Relaxed structures from a DFT study of these cases:
- an O vacancy with added 2 F near the interface of SiO2 on the polar faces of GaN
- an O vacancy near the interface of SiO2 on the polar faces of GaN

They can include metastable forms and reference structures, such as a clean host or a free molecule. Learned potentials proposed many of the starting structures, and made any amorphous part.

A periodic cell (F2Ga79H6N75O72Si33), relaxed in r2SCAN:
267
Lattice="11.4786 0 0 -0.4415 11.4701 0 0.483 -0.349 25.1699" pbc="T T T"
N 2.31 8.87 0.433
N 8.468 7.224 0.515
N 4.607 11.139 0.602
N 9.393 4.202 0.7
N 6.261 4.903 0.741
N 3.234 5.756 0.716
N 0.126 6.5 0.721
N 5.422 8.037 0.686
N 1.901 0.484 0.849
N 1.023 3.49 0.849
N 10.721 9.586 0.827
N 7.734 10.379 0.846
N 10.328 1.208 0.906
N 7.212 1.947 0.895
N 4.127 2.745 0.964
Ga 4.083 9.373 1.214
Ga 3.733 0.906 1.349
Ga 8.027 5.452 1.27
Ga 1.891 7.085 1.262
Ga 10.265 7.758 1.257
Ga 7.21 8.573 1.328
Ga 1.041 10.112 1.32
Ga 6.771 0.136 1.389
Ga 8.992 2.452 1.439
Ga 2.778 4.018 1.435
Ga 11.134 4.759 1.366
Ga 5.012 6.226 1.367
Ga 0.576 1.726 1.502
Ga 5.898 3.209 1.524
Ga 9.467 10.911 1.499
N 1.917 7.071 3.243
N 10.269 7.801 3.247
N 4.111 9.34 3.216
N 3.699 0.912 3.328
N 11.164 4.744 3.324
N 8.081 5.515 3.259
N 5.01 6.278 3.308
N 7.211 8.559 3.282
N 1.039 10.093 3.282
N 6.775 0.143 3.35
N 0.601 1.7 3.421
N 8.975 2.457 3.39
N 5.895 3.212 3.437
N 2.788 4 3.367
N 9.438 10.868 3.422
Ga 3.238 5.797 3.938
Ga 0.14 6.547 3.899
Ga 8.527 7.28 3.939
Ga 5.434 8.072 3.918
Ga 2.369 8.839 3.926
Ga 1.932 0.4 3.964
Ga 10.309 1.191 4.032
Ga 7.218 1.923 4.017
Ga 4.11 2.701 3.994
Ga 1.02 3.495 3.998
Ga 9.393 4.257 3.97
Ga 6.338 5.019 3.981
Ga 10.761 9.564 3.954
Ga 7.659 10.337 3.979
Ga 4.565 11.101 3.957
N 1.922 0.403 5.918
N 4.118 2.712 5.94
N 1.027 3.483 5.929
N 9.396 4.253 5.924
N 6.337 5.021 5.929
N 3.261 5.793 5.881
N 0.154 6.548 5.869
N 8.533 7.29 5.904
N 5.457 8.071 5.89
N 2.379 8.85 5.888
N 10.771 9.582 5.912
N 7.67 10.341 5.939
N 4.577 11.108 5.92
N 10.317 1.181 5.979
N 7.216 1.935 5.956
Ga 3.682 0.915 6.545
Ga 2.794 4.019 6.528
Ga 11.173 4.759 6.52
Ga 1.934 7.06 6.499
Ga 10.298 7.81 6.536
Ga 6.785 0.149 6.568
Ga 0.622 1.691 6.575
Ga 8.981 2.461 6.572
Ga 5.896 3.234 6.558
Ga 8.086 5.522 6.603
Ga 5.017 6.293 6.565
Ga 7.218 8.561 6.57
Ga 4.142 9.329 6.567
Ga 1.047 10.102 6.573
Ga 9.446 10.847 6.571
N 1.961 7.067 8.428
N 6.799 0.156 8.524
N 3.681 0.923 8.489
N 0.645 1.693 8.533
N 8.983 2.447 8.514
N 5.9 3.24 8.507
N 2.787 4.04 8.455
N 11.168 4.751 8.455
N 5.037 6.291 8.527
N 10.292 7.816 8.491
N 7.234 8.564 8.539
N 4.165 9.329 8.541
N 1.054 10.109 8.55
N 9.469 10.841 8.537
N 8.077 5.515 8.575
Ga 4.095 2.747 9.048
Ga 0.192 6.544 9.005
Ga 10.338 1.189 9.108
Ga 1.039 3.519 9.121
Ga 2.375 8.814 9.142
Ga 4.576 11.151 9.113
Ga 1.954 0.417 9.227
Ga 7.209 1.956 9.154
Ga 9.423 4.227 9.15
Ga 6.301 4.999 9.246
Ga 3.26 5.798 9.157
Ga 8.549 7.295 9.21
Ga 5.494 8.04 9.21
Ga 10.79 9.553 9.197
Ga 7.689 10.349 9.16
N 4.041 2.781 10.929
N 0.253 6.561 10.874
N 10.365 1.174 11.04
N 7.184 1.957 11.111
N 1.005 3.554 11.063
N 9.418 4.189 11.098
N 3.281 5.815 11.073
N 2.417 8.826 11.095
N 7.739 10.365 11.115
N 4.569 11.176 11.077
N 8.546 7.275 11.197
N 5.519 8.066 11.237
N 10.821 9.502 11.243
N 1.986 0.427 11.257
N 6.253 4.972 11.265
Ga 4.175 9.373 11.482
Ga 11.175 4.862 11.603
Ga 9.524 10.865 11.586
Ga 6.811 0.166 11.726
Ga 3.786 1.07 11.731
Ga 0.624 1.765 11.687
Ga 8.99 2.401 11.722
Ga 5.761 3.129 11.724
Ga 10.383 7.609 11.691
Ga 2.779 4.051 11.752
Ga 8.062 5.443 11.775
Ga 1.938 7.022 11.779
Ga 7.292 8.613 11.908
Ga 1.134 10.064 11.892
Ga 4.94 6.287 11.975
O 10.668 6.005 13.085
O 4.891 2.013 13.189
H 2.797 3.991 13.274
H 1.724 6.904 13.282
O 8.847 1.808 13.443
F 0.529 2.017 13.442
O 6.069 11.141 13.415
F 10.524 -0.177 13.516
O 8.207 5.253 13.561
O 7.431 8.904 13.713
O 1.331 9.688 13.651
O 4.74 6.395 13.8
Si 9.63 5.514 14.256
Si 9.559 0.83 14.469
Si 6.903 10.248 14.461
Si 4.916 2.375 14.799
O 6.017 3.587 14.883
Si 2.254 9.453 14.941
O 10.121 4.156 14.961
O 3.066 8.05 14.964
O 3.372 10.644 14.952
O 8.164 11.139 15.035
Si 3.852 6.64 15.134
O 3.463 2.861 15.307
O 2.752 5.428 15.312
O 9.617 6.75 15.306
O 10.431 1.578 15.582
O 5.381 1.121 15.704
O 5.858 10.057 15.693
O 0.935 3.416 15.805
Si 2.451 3.96 15.941
Si 10.844 3.121 15.97
O 7.331 5.786 16.026
Si 4.581 11.024 15.969
Si 6.731 4.265 16.176
O 1.394 9.546 16.291
Si 8.484 6.88 16.442
O 4.709 6.727 16.553
O 8.123 8.456 16.646
O 7.849 3.233 16.712
O 10.381 9.883 16.881
O 5.584 4.399 17.316
O 10.284 3.306 17.502
O 2.673 4.064 17.519
Si 0.383 9.593 17.519
Si 8.904 9.604 17.502
O 4.096 10.805 17.492
O 7.946 10.889 17.718
Si 5.216 5.888 17.87
O 9.069 6.417 17.878
Si 8.754 3.147 18.067
O 0.428 8.171 18.315
O 0.825 10.797 18.532
O 6.554 6.395 18.689
O 8.501 1.757 18.839
Si 2.698 4.833 18.919
Si 4.762 -0.173 19.018
Si 7.896 0.27 19.02
O 4.029 5.768 18.959
O 9.27 9.145 19.02
O 8.283 4.312 19.103
O 1.403 5.786 19.124
Si 8.083 5.926 19.072
O 6.305 0.272 19.16
O 3.882 1.167 19.266
Si 0.934 7.271 19.568
O 2.769 3.638 19.988
O 3.917 10.056 20.003
Si 1.1 -0.173 20.076
O 2.225 7.993 20.219
Si 3.039 2.085 20.312
O 1.575 1.351 20.352
Si 9.338 10.067 20.361
O 8.036 11.022 20.362
O 8.558 6.575 20.467
O 10.586 11.089 20.46
O 11.193 7.087 20.641
Si 2.786 9.337 20.927
O 1.549 10.373 21.054
Si 9.735 7.329 21.291
O 9.44 8.915 21.475
O 3.929 2.186 21.658
O 5.344 0.045 22.325
O 3.215 8.91 22.441
Si 4.828 1.487 22.79
O 9.652 6.741 22.825
O 5.725 8.975 23.401
O 6.052 2.25 23.544
O 4.926 4.481 23.504
O 11.073 4.596 23.537
O 1.105 7.666 23.523
O 9.789 2.234 23.619
O 8.373 4.417 23.631
O 2.334 5.062 23.56
O 1.132 1.201 23.73
O 6.978 6.573 23.656
O 7.8 -0.237 23.797
O 4.285 6.924 23.8
O 8.323 8.645 23.838
Si 2.287 8.709 23.776
Ga 5.611 10.718 23.771
O 9.925 10.659 23.819
Ga 0.765 5.91 23.928
Si 8.532 7.059 23.947
O 1.663 10.217 23.87
O 3.71 1.054 23.952
Si 9.802 3.775 24.045
Ga 6.612 4.012 23.958
Ga 10.868 0.9 24.101
Si 3.786 5.397 24.089
Si 5.743 7.576 24.084
Si 8.458 10.181 24.244
Si 2.325 0.295 24.26
H 7.671 1.563 25.038
H 1.513 3.089 24.995
H 11.148 9.356 24.98
H 4.689 2.419 25.118

A periodic cell (F2Ga79H6N75O72Si33, charge +1, net moment 1 μB), relaxed in r2SCAN:
267
Lattice="11.4786 0 0 -0.4415 11.4701 0 0.483 -0.349 25.1699" pbc="T T T"
N 2.311 8.871 0.435
N 8.468 7.227 0.518
N 4.609 11.142 0.607
N 9.394 4.206 0.706
N 6.262 4.908 0.746
N 3.236 5.757 0.721
N 0.127 6.501 0.724
N 5.421 8.04 0.689
N 10.721 9.587 0.833
N 1.903 0.485 0.852
N 10.329 1.209 0.91
N 7.213 1.95 0.899
N 1.024 3.492 0.856
N 7.735 10.382 0.85
N 4.126 2.746 0.962
Ga 4.083 9.374 1.216
Ga 8.03 5.456 1.274
Ga 1.891 7.087 1.263
Ga 10.265 7.76 1.258
Ga 7.211 8.576 1.33
Ga 1.04 10.113 1.323
Ga 6.774 0.139 1.392
Ga 3.733 0.907 1.352
Ga 8.995 2.454 1.442
Ga 2.778 4.019 1.438
Ga 11.135 4.761 1.369
Ga 5.013 6.231 1.372
Ga 0.577 1.727 1.504
Ga 5.898 3.211 1.523
Ga 9.468 10.913 1.501
N 1.918 7.073 3.249
N 4.112 9.343 3.22
N 3.7 0.915 3.332
N 11.166 4.747 3.331
N 8.082 5.517 3.265
N 5.011 6.28 3.315
N 10.27 7.802 3.252
N 7.212 8.562 3.286
N 1.04 10.095 3.287
N 6.777 0.146 3.354
N 0.603 1.702 3.426
N 8.977 2.46 3.395
N 5.896 3.215 3.439
N 2.79 4.002 3.374
N 9.439 10.871 3.426
Ga 3.239 5.8 3.939
Ga 0.141 6.55 3.9
Ga 8.528 7.283 3.941
Ga 5.436 8.076 3.92
Ga 2.37 8.841 3.928
Ga 1.933 0.402 3.965
Ga 10.31 1.193 4.034
Ga 7.22 1.925 4.018
Ga 4.112 2.702 3.995
Ga 1.022 3.497 3.999
Ga 9.395 4.259 3.973
Ga 6.34 5.021 3.983
Ga 10.761 9.567 3.955
Ga 7.661 10.339 3.981
Ga 4.568 11.104 3.958
N 1.925 0.406 5.921
N 4.122 2.714 5.946
N 1.031 3.485 5.938
N 9.399 4.256 5.931
N 6.339 5.023 5.936
N 3.263 5.795 5.891
N 0.158 6.55 5.877
N 8.536 7.292 5.909
N 5.459 8.072 5.897
N 2.381 8.852 5.895
N 10.774 9.584 5.916
N 7.672 10.343 5.942
N 4.58 11.111 5.924
N 10.319 1.183 5.982
N 7.219 1.938 5.959
Ga 3.685 0.915 6.544
Ga 2.798 4.019 6.525
Ga 11.176 4.761 6.519
Ga 1.935 7.064 6.497
Ga 10.299 7.814 6.536
Ga 6.789 0.151 6.569
Ga 0.623 1.691 6.576
Ga 8.984 2.462 6.573
Ga 5.902 3.235 6.559
Ga 8.089 5.526 6.605
Ga 5.021 6.296 6.565
Ga 7.221 8.564 6.572
Ga 4.147 9.332 6.567
Ga 1.048 10.105 6.572
Ga 9.447 10.85 6.572
N 1.963 7.071 8.44
N 6.804 0.158 8.525
N 3.684 0.925 8.492
N 0.648 1.696 8.538
N 8.987 2.449 8.517
N 5.905 3.241 8.511
N 2.791 4.042 8.464
N 11.173 4.755 8.465
N 5.037 6.292 8.54
N 10.296 7.819 8.497
N 7.237 8.566 8.543
N 4.17 9.332 8.544
N 9.472 10.843 8.54
N 8.08 5.517 8.579
N 1.057 10.114 8.553
Ga 4.105 2.744 9.042
Ga 0.189 6.549 9
Ga 10.34 1.19 9.111
Ga 1.04 3.516 9.118
Ga 3.26 5.799 9.141
Ga 2.382 8.828 9.135
Ga 4.583 11.155 9.112
Ga 1.958 0.42 9.229
Ga 7.215 1.955 9.156
Ga 9.423 4.227 9.153
Ga 6.308 4.998 9.25
Ga 8.55 7.297 9.212
Ga 5.5 8.047 9.215
Ga 10.791 9.559 9.199
Ga 7.693 10.352 9.163
N 4.049 2.783 10.928
N 0.258 6.569 10.881
N 10.37 1.178 11.043
N 7.19 1.959 11.113
N 1.014 3.56 11.071
N 9.427 4.192 11.101
N 3.287 5.82 11.089
N 2.426 8.84 11.098
N 7.745 10.368 11.119
N 4.575 11.182 11.075
N 8.552 7.277 11.2
N 5.524 8.069 11.24
N 10.824 9.507 11.244
N 1.992 0.432 11.261
N 6.26 4.972 11.267
Ga 4.191 9.385 11.493
Ga 11.176 4.863 11.614
Ga 9.526 10.87 11.594
Ga 6.818 0.168 11.733
Ga 3.795 1.067 11.736
Ga 0.625 1.762 11.692
Ga 8.994 2.404 11.729
Ga 5.774 3.129 11.731
Ga 2.79 4.041 11.719
Ga 1.944 7.048 11.726
Ga 10.381 7.623 11.697
Ga 8.071 5.445 11.776
Ga 7.299 8.617 11.913
Ga 1.13 10.075 11.894
Ga 4.968 6.294 11.981
O 10.694 6.009 13.095
O 4.895 2.009 13.182
H 2.836 4.01 13.258
H 1.743 6.918 13.259
O 8.837 1.801 13.443
F 0.547 2.038 13.443
O 6.053 11.111 13.409
F 10.525 -0.172 13.516
O 8.225 5.25 13.557
O 1.31 9.666 13.646
O 7.432 8.89 13.718
O 4.754 6.385 13.797
Si 9.642 5.513 14.263
Si 9.548 0.825 14.473
Si 6.896 10.232 14.464
Si 4.916 2.366 14.798
O 6.013 3.579 14.882
O 3.034 8.017 14.915
Si 2.239 9.436 14.935
O 3.366 10.615 14.941
O 10.134 4.153 14.96
O 8.153 11.132 15.028
Si 3.844 6.622 15.117
O 2.733 5.405 15.239
O 3.454 2.853 15.283
O 9.62 6.749 15.307
O 10.423 1.573 15.581
O 5.365 1.104 15.696
O 5.849 10.042 15.693
O 0.933 3.394 15.816
Si 2.442 3.95 15.924
Si 10.838 3.112 15.978
O 7.324 5.788 16.013
Si 4.569 11.006 15.966
Si 6.729 4.265 16.173
O 1.392 9.517 16.29
Si 8.479 6.879 16.439
O 4.672 6.707 16.545
O 8.117 8.454 16.638
O 7.849 3.234 16.706
O 10.379 9.872 16.876
O 5.581 4.398 17.312
O 10.277 3.302 17.506
O 2.69 4.114 17.488
Si 0.377 9.58 17.519
Si 8.901 9.599 17.498
O 4.078 10.788 17.485
O 7.949 10.889 17.709
Si 5.209 5.884 17.87
O 9.062 6.414 17.874
Si 8.745 3.146 18.069
O 0.423 8.162 18.319
O 0.824 10.786 18.525
O 6.549 6.402 18.674
O 8.487 1.756 18.836
Si 2.698 4.843 18.913
Si 4.755 -0.185 19.01
Si 7.89 0.265 19.012
O 4.031 5.772 18.968
O 9.261 9.136 19.015
O 6.297 0.261 19.141
O 8.269 4.313 19.099
O 1.4 5.784 19.129
Si 8.075 5.926 19.068
O 3.876 1.157 19.256
Si 0.926 7.267 19.575
O 2.766 3.626 19.956
O 3.914 10.055 20.009
Si 1.09 -0.18 20.066
O 2.216 7.991 20.231
O 1.56 1.349 20.333
Si 3.023 2.075 20.291
Si 9.327 10.061 20.356
O 8.026 11.017 20.355
O 8.548 6.572 20.466
O 10.578 11.08 20.451
O 11.184 7.082 20.645
Si 2.778 9.338 20.928
O 1.545 10.38 21.053
Si 9.725 7.327 21.29
O 9.426 8.912 21.474
O 3.902 2.174 21.649
O 5.39 0.069 22.318
O 3.212 8.928 22.449
Si 4.81 1.493 22.777
O 9.648 6.743 22.827
O 5.714 8.979 23.405
O 6.025 2.273 23.534
O 4.929 4.481 23.503
O 11.077 4.591 23.541
O 1.109 7.658 23.521
O 9.782 2.233 23.63
O 8.378 4.421 23.632
O 2.335 5.051 23.569
O 1.134 1.208 23.737
O 6.976 6.57 23.662
O 7.798 -0.231 23.806
O 4.287 6.918 23.798
O 8.311 8.647 23.843
Si 2.28 8.711 23.778
Ga 5.611 10.719 23.784
O 9.924 10.659 23.824
O 3.716 1.02 23.94
Ga 0.765 5.906 23.927
Si 8.531 7.062 23.948
O 1.639 10.211 23.88
Si 9.805 3.775 24.049
Ga 6.621 4.043 23.961
Ga 10.868 0.901 24.102
Si 3.783 5.396 24.095
Si 5.741 7.578 24.087
Si 8.457 10.183 24.247
Si 2.317 0.288 24.262
H 7.683 1.565 25.042
H 1.513 3.092 25.001
H 11.148 9.358 24.986
H 4.687 2.421 25.116

A periodic cell (F2Ga79H6N75O72Si33), relaxed in HSE06:
267
Lattice="11.4786 0 0 -0.4415 11.4701 0 0.483 -0.349 25.1699" pbc="T T T"
N 2.317 8.87 0.444
N 8.472 7.227 0.517
N 4.612 11.139 0.614
N 9.398 4.204 0.707
N 6.265 4.901 0.747
N 3.241 5.755 0.721
N 0.133 6.5 0.73
N 5.427 8.038 0.696
N 10.726 9.587 0.834
N 1.907 0.481 0.859
N 10.33 1.209 0.914
N 7.217 1.947 0.905
N 1.028 3.49 0.858
N 7.737 10.377 0.859
N 4.132 2.743 0.97
Ga 4.089 9.373 1.221
Ga 8.031 5.453 1.268
Ga 1.898 7.084 1.267
Ga 10.271 7.759 1.26
Ga 7.215 8.571 1.332
Ga 1.045 10.11 1.324
Ga 6.776 0.137 1.396
Ga 3.737 0.906 1.357
Ga 8.996 2.454 1.444
Ga 2.784 4.016 1.437
Ga 11.139 4.759 1.371
Ga 5.017 6.225 1.371
Ga 0.58 1.725 1.504
Ga 5.901 3.208 1.528
Ga 9.473 10.911 1.502
N 1.922 7.071 3.246
N 10.273 7.8 3.249
N 4.115 9.34 3.22
N 3.702 0.911 3.334
N 11.168 4.745 3.327
N 8.085 5.516 3.258
N 5.014 6.278 3.31
N 7.215 8.559 3.285
N 1.043 10.092 3.285
N 6.779 0.143 3.356
N 0.605 1.699 3.423
N 8.979 2.458 3.393
N 5.899 3.212 3.44
N 2.792 4 3.369
N 9.442 10.868 3.424
Ga 3.242 5.796 3.938
Ga 0.144 6.547 3.898
Ga 8.531 7.279 3.938
Ga 5.438 8.072 3.919
Ga 2.373 8.838 3.927
Ga 1.935 0.4 3.964
Ga 10.313 1.191 4.031
Ga 7.222 1.923 4.017
Ga 4.114 2.701 3.994
Ga 1.024 3.495 3.997
Ga 9.397 4.258 3.97
Ga 6.343 5.019 3.979
Ga 10.764 9.564 3.954
Ga 7.663 10.336 3.979
Ga 4.569 11.1 3.958
N 1.924 0.403 5.915
N 4.121 2.712 5.939
N 1.03 3.483 5.927
N 9.398 4.254 5.922
N 6.341 5.021 5.926
N 3.263 5.792 5.88
N 0.157 6.547 5.867
N 8.536 7.289 5.902
N 5.459 8.071 5.889
N 2.382 8.849 5.887
N 10.774 9.581 5.909
N 7.673 10.341 5.937
N 4.579 11.107 5.92
N 10.319 1.181 5.976
N 7.219 1.935 5.955
Ga 3.684 0.914 6.539
Ga 2.796 4.018 6.524
Ga 11.176 4.759 6.515
Ga 1.936 7.059 6.494
Ga 10.3 7.809 6.532
Ga 6.789 0.149 6.562
Ga 0.624 1.691 6.57
Ga 8.984 2.461 6.566
Ga 5.899 3.234 6.553
Ga 8.088 5.522 6.599
Ga 5.02 6.292 6.559
Ga 7.221 8.56 6.565
Ga 4.145 9.328 6.564
Ga 1.049 10.101 6.567
Ga 9.449 10.847 6.566
N 2.788 4.04 8.449
N 11.169 4.751 8.449
N 1.961 7.066 8.422
N 6.801 0.156 8.515
N 3.683 0.923 8.481
N 0.647 1.693 8.526
N 8.985 2.447 8.507
N 5.902 3.241 8.501
N 5.039 6.29 8.519
N 10.293 7.816 8.486
N 7.235 8.563 8.531
N 4.167 9.328 8.538
N 1.055 10.109 8.54
N 9.471 10.84 8.531
N 8.078 5.515 8.568
Ga 4.097 2.747 9.037
Ga 0.192 6.543 8.997
Ga 10.341 1.189 9.098
Ga 7.211 1.956 9.142
Ga 1.04 3.518 9.114
Ga 9.424 4.228 9.141
Ga 3.262 5.798 9.146
Ga 2.374 8.814 9.13
Ga 7.69 10.349 9.147
Ga 4.579 11.153 9.101
Ga 1.956 0.415 9.216
Ga 6.303 4.999 9.24
Ga 8.55 7.294 9.201
Ga 5.498 8.037 9.2
Ga 10.792 9.553 9.188
N 4.043 2.78 10.916
N 0.248 6.561 10.866
N 10.369 1.174 11.028
N 7.184 1.958 11.097
N 1.002 3.555 11.055
N 9.417 4.19 11.087
N 3.282 5.817 11.06
N 2.417 8.827 11.081
N 7.741 10.368 11.1
N 4.569 11.175 11.064
N 1.99 0.423 11.24
N 8.545 7.278 11.188
N 5.518 8.066 11.224
N 10.822 9.502 11.232
N 6.254 4.972 11.256
Ga 4.174 9.372 11.451
Ga 11.171 4.864 11.593
Ga 9.525 10.865 11.567
Ga 6.811 0.166 11.707
Ga 3.787 1.07 11.712
Ga 0.63 1.762 11.672
Ga 8.99 2.401 11.704
Ga 5.761 3.129 11.71
Ga 2.779 4.052 11.734
Ga 10.381 7.611 11.675
Ga 8.065 5.444 11.767
Ga 1.938 7.023 11.76
Ga 7.29 8.619 11.894
Ga 1.136 10.063 11.882
Ga 4.939 6.287 11.965
O 10.661 6.008 13.074
O 4.882 2.028 13.179
H 2.807 3.995 13.26
H 1.718 6.908 13.268
O 8.861 1.816 13.425
F 0.575 1.982 13.43
O 6.071 11.161 13.399
F 10.508 -0.18 13.507
O 8.213 5.254 13.551
O 1.343 9.683 13.639
O 7.42 8.928 13.695
O 4.724 6.399 13.789
Si 9.629 5.516 14.249
Si 6.897 10.268 14.444
Si 9.555 0.836 14.455
Si 4.902 2.376 14.791
O 6.01 3.577 14.893
Si 2.245 9.44 14.94
O 10.125 4.164 14.961
O 3.053 8.038 14.966
O 3.36 10.627 14.967
O 8.153 11.157 15.024
Si 3.842 6.632 15.126
O 3.453 2.867 15.299
O 2.742 5.423 15.3
O 9.605 6.745 15.304
O 10.428 1.585 15.564
O 5.352 1.117 15.691
O 5.855 10.07 15.675
O 0.927 3.414 15.808
Si 2.441 3.961 15.935
Si 10.837 3.122 15.966
O 7.325 5.774 16.026
Si 4.573 11.021 15.967
Si 6.723 4.255 16.182
O 1.374 9.525 16.282
Si 8.476 6.865 16.443
O 4.701 6.709 16.544
O 7.842 3.229 16.72
O 8.119 8.438 16.659
O 10.375 9.858 16.884
O 5.58 4.391 17.321
O 10.275 3.295 17.496
O 2.662 4.076 17.51
Si 0.377 9.572 17.517
Si 8.902 9.587 17.509
O 4.112 10.799 17.495
O 7.953 10.875 17.723
Si 5.211 5.88 17.865
O 9.059 6.395 17.875
Si 8.75 3.138 18.068
O 0.434 8.153 18.316
O 0.816 10.778 18.524
O 6.549 6.381 18.686
O 8.497 1.748 18.834
Si 2.698 4.826 18.917
Si 4.775 -0.193 19.024
Si 7.904 0.258 19.021
O 4.025 5.764 18.953
O 9.274 9.138 19.024
O 8.281 4.299 19.108
O 1.404 5.772 19.144
Si 8.075 5.91 19.07
O 6.316 0.248 19.172
O 3.899 1.147 19.278
Si 0.931 7.258 19.574
O 2.783 3.62 19.971
O 3.926 10.034 20.002
Si 1.107 -0.186 20.064
O 2.218 7.984 20.225
O 1.583 1.339 20.332
Si 3.046 2.07 20.306
Si 9.346 10.06 20.361
O 8.054 11.023 20.361
O 8.554 6.566 20.46
O 10.599 11.072 20.463
O 11.184 7.08 20.64
Si 2.79 9.324 20.925
O 1.564 10.37 21.04
Si 9.725 7.321 21.286
O 9.434 8.906 21.471
O 3.921 2.176 21.66
O 5.351 0.055 22.345
O 3.213 8.901 22.44
Si 4.822 1.492 22.796
O 9.635 6.743 22.82
O 5.722 8.979 23.421
O 4.943 4.514 23.499
O 1.12 7.663 23.544
O 9.806 2.245 23.626
O 6.034 2.267 23.55
O 8.376 4.418 23.647
O 11.072 4.612 23.55
O 2.347 5.064 23.571
O 1.136 1.19 23.75
O 6.978 6.581 23.667
O 7.802 -0.236 23.823
O 4.282 6.939 23.821
O 8.321 8.649 23.849
Si 2.301 8.704 23.785
Ga 5.615 10.722 23.783
O 9.921 10.661 23.841
Ga 0.78 5.908 23.939
O 1.687 10.215 23.88
O 3.71 1.057 23.961
Ga 6.614 4.019 23.962
Si 8.53 7.064 23.951
Ga 10.87 0.902 24.109
Si 9.808 3.782 24.054
Si 3.795 5.407 24.096
Si 5.745 7.58 24.098
Si 2.333 0.291 24.272
Si 8.458 10.181 24.261
H 1.518 3.085 25.006
H 11.153 9.358 24.99
H 7.676 1.56 25.051
H 4.696 2.408 25.126
